Relaxed crystal structures

Ag2S2O5 (Imm2), relaxed in r2SCAN+rVV10:
{"group": "Imm2", "cell": {"a": 6.488, "b": 8.923, "c": 4.365}, "sites": [["Ag", "4d", 0, 0.3442, 0], ["S", "4c", 0.2325, 0, 0.0957], ["O", "2a", 0, 0, 0.265], ["O", "8e", 0.235, 0.1361, 0.898]]}

Ag2S2O5 (P21/m), relaxed in r2SCAN+rVV10:
{"group": "P2_1/m", "cell": {"a": 6.485, "b": 5.677, "c": 7.195, "beta": 104.38}, "sites": [["Ag", "2e", 0.2102, 0.25, 0.9422], ["Ag", "2e", 0.651, 0.25, 0.6948], ["S", "2e", 0.6774, 0.25, 0.2548], ["S", "2e", 0.0333, 0.25, 0.3222], ["O", "4f", 0.068, 0.0341, 0.2101], ["O", "4f", 0.6275, 0.0337, 0.3475], ["O", "2e", 0.5896, 0.25, 0.0443]]}

Ag2S2O5 (Cm), relaxed in r2SCAN+rVV10:
{"group": "Cm", "cell": {"a": 6.548, "b": 6.988, "c": 11.448, "beta": 91.48}, "sites": [["Ag", "2a", 0, 0, 0], ["Ag", "2a", 0.4808, 0, 0.7173], ["Ag", "4b", 0.2203, 0.2899, 0.2711], ["S", "2a", 0.0067, 0, 0.7275], ["S", "2a", 0.0469, 0, 0.4819], ["S", "2a", 0.4226, 0, 0.2066], ["S", "2a", 0.5264, 0, 0.0284], ["O", "2a", 0.2563, 0, 0.5215], ["O", "2a", 0.3533, 0, 0.9474], ["O", "2a", 0.8309, 0, 0.8017], ["O", "2a", 0.8982, 0, 0.5952], ["O", "4b", 0.1279, 0.174, 0.7336], ["O", "4b", 0.1521, 0.3263, 0.0248], ["O", "4b", 0.4831, 0.3262, 0.4193]]}

Ag2S2O5 (P1), relaxed in r2SCAN+rVV10:
{"group": "P1", "cell": {"a": 5.004, "b": 5.713, "c": 10.128, "alpha": 88.82, "beta": 93.32, "gamma": 60.82}, "sites": [["Ag", "1a", 0.962, 0.038, 0], ["Ag", "1a", 0.5663, 0.7052, 0.1547], ["Ag", "1a", 1.0088, -0.0552, 0.3508], ["Ag", "1a", 0.4114, 0.1986, 0.606], ["S", "1a", 0.2977, 0.3031, 0.2105], ["O", "1a", 0.4453, 0.2237, 0.3457], ["O", "1a", 0.024, 0.26, 0.1971], ["O", "1a", 0.1865, 0.5944, 0.1793], ["O", "1a", 0.5136, 0.1385, 0.1123], ["O", "1a", 0.7564, 0.6641, 0.3984], ["S", "1a", 0.6973, 0.5515, 0.5154], ["O", "1a", 0.3748, 0.6269, 0.5249], ["O", "1a", 0.9063, 0.2629, 0.5426], ["S", "1a", 0.8164, 0.7343, 0.6731], ["S", "1a", 0.5998, 0.6506, 0.8334], ["O", "1a", 0.2855, 0.8729, 0.8252], ["O", "1a", 0.628, 0.3879, 0.8145], ["O", "1a", 0.7974, 0.6561, 0.9436]]}

Ag2S2O5 (C2), relaxed in r2SCAN+rVV10:
{"group": "C2", "cell": {"a": 7.25, "b": 7.014, "c": 34.142, "beta": 91.08}, "sites": [["Ag", "4c", 0.092, 0.1344, 0.0497], ["S", "4c", 0.1215, 0.6335, 0.0338], ["O", "4c", 0.0058, 0.79, 0.0467], ["O", "4c", 0.1487, 0.4824, 0.0621], ["O", "4c", 0.2897, 0.6951, 0.015], ["O", "2a", 0, 0.5221, 0], ["Ag", "4c", 1.0369, 0.8684, 0.2076], ["Ag", "4c", 0.8479, 0.8335, 0.1116], ["S", "4c", 0.0616, 0.3651, 0.1963], ["S", "4c", 0.8228, 0.3358, 0.1274], ["O", "4c", 0.962, 0.2037, 0.2121], ["O", "4c", 0.9491, 0.1836, 0.1168], ["O", "4c", 0.0802, 0.527, 0.2223], ["O", "4c", 0.7972, 0.4825, 0.098], ["O", "4c", 0.2304, 0.3121, 0.1766], ["O", "4c", 0.6524, 0.2672, 0.1443], ["O", "4c", 0.9256, 0.4577, 0.1624], ["Ag", "4c", 0.9861, 0.169, 0.3725], ["Ag", "4c", 0.7784, 0.1177, 0.2775], ["S", "4c", 0.9932, 0.6716, 0.3566], ["S", "4c", 0.7546, 0.6202, 0.2887], ["O", "4c", 0.8612, 0.824, 0.3635], ["O", "4c", 0.8442, 0.7841, 0.2714], ["O", "4c", 1.0114, 0.5363, 0.3883], ["O", "4c", 0.7352, 0.4568, 0.2631], ["O", "4c", 0.1659, 0.7358, 0.3403], ["O", "4c", 0.5859, 0.6686, 0.3092], ["O", "4c", 0.8989, 0.5372, 0.3216], ["S", "4c", 0.916, 0.1254, 0.4416], ["S", "4c", 0.7557, 0.371, 0.4545], ["Ag", "4c", 0.2308, 0.3072, 0.436], ["Ag", "2b", 0, 0.4625, 0.5], ["Ag", "2b", 0, 0.8563, 0.5]]}

Ag2S2O5 (P1), relaxed in r2SCAN+rVV10:
{"group": "P1", "cell": {"a": 5.101, "b": 4.934, "c": 34.564, "alpha": 95.25, "beta": 87.51, "gamma": 90.68}, "sites": [["Ag", "1a", 0.28, 0.94, 0.002], ["Ag", "1a", 0.8584, 0.3661, 0.9966], ["S", "1a", 0.7787, 0.868, 0.0028], ["Ag", "1a", 1.0357, 0.3331, 0.1725], ["Ag", "1a", 0.8555, 0.0935, 0.068], ["S", "1a", 0.568, 0.826, 0.1512], ["S", "1a", 0.3177, 0.5553, 0.0857], ["O", "1a", 0.2969, 0.9039, 0.1606], ["O", "1a", 0.2746, 0.8312, 0.0766], ["O", "1a", 0.6908, 0.7001, 0.1818], ["O", "1a", 0.4308, 0.3761, 0.054], ["O", "1a", 0.7262, 0.034, 0.1338], ["O", "1a", 0.0959, 0.4338, 0.1065], ["O", "1a", 0.5535, 0.5735, 0.1167], ["S", "1a", 0.0705, 0.3314, 0.2437], ["S", "1a", 0.6767, 0.3359, 0.265], ["S", "1a", 0.6596, 0.9495, 0.2861], ["Ag", "1a", 0.1254, 0.8121, 0.226], ["Ag", "1a", 0.164, 0.9413, 0.3049], ["Ag", "1a", 0.8759, 0.2261, 0.4548], ["Ag", "1a", 0.6127, 1.0409, 0.3563], ["S", "1a", 0.39, 0.7519, 0.4417], ["S", "1a", 0.0931, 0.5529, 0.376], ["O", "1a", 0.1411, 0.833, 0.4609], ["O", "1a", 0.0635, 0.8458, 0.3758], ["O", "1a", 0.5614, 0.6086, 0.4649], ["O", "1a", 0.2118, 0.4217, 0.3405], ["O", "1a", 0.5209, 0.9662, 0.4215], ["O", "1a", 0.8631, 0.4151, 0.3913], ["O", "1a", 0.319, 0.511, 0.4078], ["Ag", "1a", 0.8072, 0.742, 0.5218], ["Ag", "1a", 1.0572, 0.9018, 0.6188], ["S", "1a", 0.2985, 0.2232, 0.5351], ["S", "1a", 0.5753, 0.4349, 0.6023], ["O", "1a", 0.5589, 0.1565, 0.5183], ["O", "1a", 0.5864, 0.1485, 0.6091], ["O", "1a", 0.136, 0.3686, 0.5108], ["O", "1a", 0.4748, 0.6113, 0.6352], ["O", "1a", 0.167, 1.0001, 0.5529], ["O", "1a", 0.8116, 0.5374, 0.5833], ["O", "1a", 0.3457, 0.4593, 0.5711], ["Ag", "1a", 0.7086, 0.1919, 0.7733], ["Ag", "1a", 0.4541, 1.0339, 0.6767], ["S", "1a", 0.2142, 0.7109, 0.7605], ["S", "1a", 0.9369, 0.5009, 0.6931], ["O", "1a", 0.9544, 0.7775, 0.7773], ["O", "1a", 0.9261, 0.7876, 0.6865], ["O", "1a", 0.3773, 0.5644, 0.7845], ["O", "1a", 0.0374, 0.3252, 0.6602], ["O", "1a", 0.3457, 0.9341, 0.7426], ["O", "1a", 0.7004, 0.3983, 0.712], ["O", "1a", 0.1662, 0.4752, 0.7244], ["Ag", "1a", 0.621, 0.6911, 0.8423], ["Ag", "1a", 0.9227, 0.8802, 0.9353], ["S", "1a", 0.1241, 0.172, 0.853], ["S", "1a", 0.4209, 0.3357, 0.9197], ["O", "1a", 0.3767, 0.1005, 0.834], ["O", "1a", 0.4404, 0.0416, 0.9183], ["O", "1a", 0.955, 0.3248, 0.8307], ["O", "1a", 0.3122, 0.4638, 0.9564], ["O", "1a", 0.9934, 0.9455, 0.8707], ["O", "1a", 0.6511, 0.4715, 0.9044], ["O", "1a", 0.1886, 0.3962, 0.8894]]}

Ag2S2O5 (C2), relaxed in r2SCAN+rVV10:
{"group": "C2", "cell": {"a": 6.695, "b": 7.545, "c": 10.692, "beta": 107.41}, "sites": [["Ag", "4c", 0.1359, 0.134, 0.2279], ["Ag", "4c", 0.7513, 0.2817, 0.0099], ["S", "2a", 0, 0.0333, 0], ["S", "4c", 0.1412, 0.604, 0.2855], ["S", "2b", 0, 0.1542, 0.5], ["O", "4c", 0.2124, 0.7727, 0.2498], ["O", "4c", 0.1084, 0.4689, 0.1851], ["O", "4c", -0.0089, 0.6126, 0.357], ["O", "4c", 0.3668, 0.5179, 0.3975], ["O", "4c", 0.6328, 0.7492, 0.4406]]}

Ag2S2O5 (P1), relaxed in r2SCAN+rVV10:
{"group": "P1", "cell": {"a": 4.935, "b": 5.037, "c": 25.112, "alpha": 88.43, "beta": 87.83, "gamma": 90.88}, "sites": [["Ag", "1a", 0.957, 0.201, 0.072], ["Ag", "1a", 0.8504, -0.0857, 0.9348], ["S", "1a", 0.4616, 0.7192, 0.0443], ["S", "1a", 0.3263, 0.4099, 0.9536], ["O", "1a", 0.1681, 0.7404, 0.0447], ["O", "1a", 0.2488, 0.6546, 0.9266], ["O", "1a", 0.5657, 0.5979, 0.0919], ["O", "1a", 0.4939, 0.242, 0.9205], ["O", "1a", 0.6092, 0.9544, 0.0237], ["O", "1a", 0.1019, 0.2668, 0.9817], ["O", "1a", 0.5376, 0.4952, -0.0015], ["S", "1a", -0.0186, 0.1475, 0.168], ["S", "1a", 0.5729, 0.1333, 0.1961], ["S", "1a", 0.5533, 0.737, 0.225], ["Ag", "1a", 0.0286, 0.6431, 0.1467], ["Ag", "1a", 0.0521, 0.7117, 0.256], ["Ag", "1a", 0.7574, 0.8949, 0.4622], ["Ag", "1a", 0.5211, 0.7652, 0.3222], ["S", "1a", 0.294, 0.4313, 0.4436], ["S", "1a", 0.0035, 0.2544, 0.353], ["O", "1a", 0.0418, 0.5093, 0.4694], ["O", "1a", -0.0296, 0.5413, 0.3493], ["O", "1a", 0.4735, 0.2829, 0.4769], ["O", "1a", 0.1464, 0.1472, 0.3071], ["O", "1a", 0.4302, 0.6427, 0.4113], ["O", "1a", 0.7589, 0.108, 0.3705], ["O", "1a", 0.211, 0.2004, 0.4014], ["Ag", "1a", 0.7235, 0.3817, 0.5567], ["Ag", "1a", -0.0825, 0.5488, 0.695], ["S", "1a", 0.1952, 0.8609, 0.572], ["S", "1a", 0.4538, 0.0607, 0.666], ["O", "1a", 0.4552, 0.7829, 0.5487], ["O", "1a", 0.4717, 0.7784, 0.678], ["O", "1a", 0.0269, 0.0081, 0.5358], ["O", "1a", 0.2999, 0.2122, 0.7045], ["O", "1a", 0.0527, 0.6487, 0.6025], ["O", "1a", 0.7083, 0.1867, 0.647], ["O", "1a", 0.2603, 0.0928, 0.6137], ["Ag", "1a", 0.4694, 0.4594, 0.7798], ["Ag", "1a", -0.1358, 0.4195, 0.8663], ["S", "1a", 0.9407, 0.9528, 0.8011], ["O", "1a", 0.7845, 0.1141, 0.764], ["O", "1a", 0.0789, 0.7322, 0.7735], ["O", "1a", 0.7437, 0.8332, 0.8433], ["O", "1a", 0.1434, 1.1169, 0.8287]]}

Ag2S3O6 (C2/c), relaxed in r2SCAN+rVV10:
{"group": "C2/c", "cell": {"a": 8.261, "b": 7.731, "c": 9.997, "beta": 93.69}, "sites": [["Ag", "8f", 0.062, 0.1484, 0.4276], ["S", "8f", 0.1664, 0.5762, 0.366], ["S", "4e", 0, 0.4189, 0.25], ["O", "8f", 0.0895, 0.7403, 0.3918], ["O", "8f", 0.1928, 0.4618, 0.4827], ["O", "8f", 0.3124, 0.5895, 0.291]]}

Ag4(S2O7)(SO4) (P1), relaxed in r2SCAN+rVV10:
{"group": "P1", "cell": {"a": 4.954, "b": 5.48, "c": 9.529, "alpha": 86.18, "beta": 92.02, "gamma": 68.55}, "sites": [["Ag", "1a", 0.962, 0.038, 0], ["Ag", "1a", 0.6701, 0.6043, 0.1986], ["Ag", "1a", 0.992, -0.1645, 0.3983], ["Ag", "1a", 0.2646, 0.081, 0.6013], ["S", "1a", 0.326, 0.1992, 0.2483], ["O", "1a", 0.4709, 0.0852, 0.39], ["O", "1a", 0.0411, 0.1601, 0.2351], ["O", "1a", 0.2636, 0.4862, 0.2308], ["O", "1a", 0.5131, 0.0597, 0.1394], ["O", "1a", 0.7755, 0.5008, 0.4692], ["S", "1a", 0.6395, 0.4446, 0.5931], ["O", "1a", 0.3227, 0.5562, 0.5842], ["O", "1a", 0.7583, 0.1692, 0.6485], ["O", "1a", 0.7453, 0.6054, 0.708], ["S", "1a", 0.6038, 0.6462, 0.8647], ["O", "1a", 0.3507, 0.8909, 0.8394], ["O", "1a", 0.537, 0.4163, 0.9029], ["O", "1a", 0.8435, 0.6655, 0.9493]]}

Ag2S2O5 (C2), relaxed in r2SCAN+rVV10:
{"group": "C2", "cell": {"a": 9.655, "b": 5.955, "c": 9.706, "beta": 111.86}, "sites": [["Ag", "4c", 0.362, 0, 0.0306], ["Ag", "4c", 0.7122, 0.3214, 0.3351], ["S", "2a", 0, 0.0179, 0], ["S", "4c", 0.8595, 0.815, 0.3432], ["S", "2b", 0, 1.0506, 0.5], ["O", "4c", 0.9786, 0.1565, 0.1165], ["O", "4c", 0.1341, 0.8687, 0.0696], ["O", "4c", 0.7456, 0.9638, 0.2446], ["O", "4c", 0.9465, 0.6965, 0.2716], ["O", "4c", 0.8056, 0.6655, 0.4327]]}

Ag2S2O5 (P21/c), relaxed in r2SCAN+rVV10:
{"group": "P2_1/c", "cell": {"a": 14.332, "b": 5.139, "c": 14.265, "beta": 108.14}, "sites": [["Ag", "4e", 0.0311, 0.1425, 0.1368], ["Ag", "4e", 0.3146, 0.1986, 0.4371], ["Ag", "4e", 0.3497, 0.2576, 0.2307], ["Ag", "4e", 0.3969, 0.7572, 0.0611], ["S", "4e", 0.1609, 0.6795, 0.2882], ["S", "4e", 0.1659, 0.6697, 0.0527], ["S", "4e", 0.1802, 0.0869, 0.677], ["S", "4e", 0.4636, 0.7345, 0.8571], ["O", "4e", 0.0584, 0.7347, 0.7495], ["O", "4e", 0.0681, 0.7158, 0.531], ["O", "4e", 0.1774, 0.5022, 0.3711], ["O", "4e", 0.175, 0.0188, 0.4804], ["O", "4e", 0.2321, 0.6153, 0.7968], ["O", "4e", 0.2453, 0.6423, 0.5858], ["O", "4e", 0.4164, 0.595, 0.4122], ["O", "4e", 0.4278, 0.7095, 0.251], ["O", "4e", 0.4265, 0.2275, 0.1053], ["O", "4e", 0.4452, 0.0457, 0.3762]]}
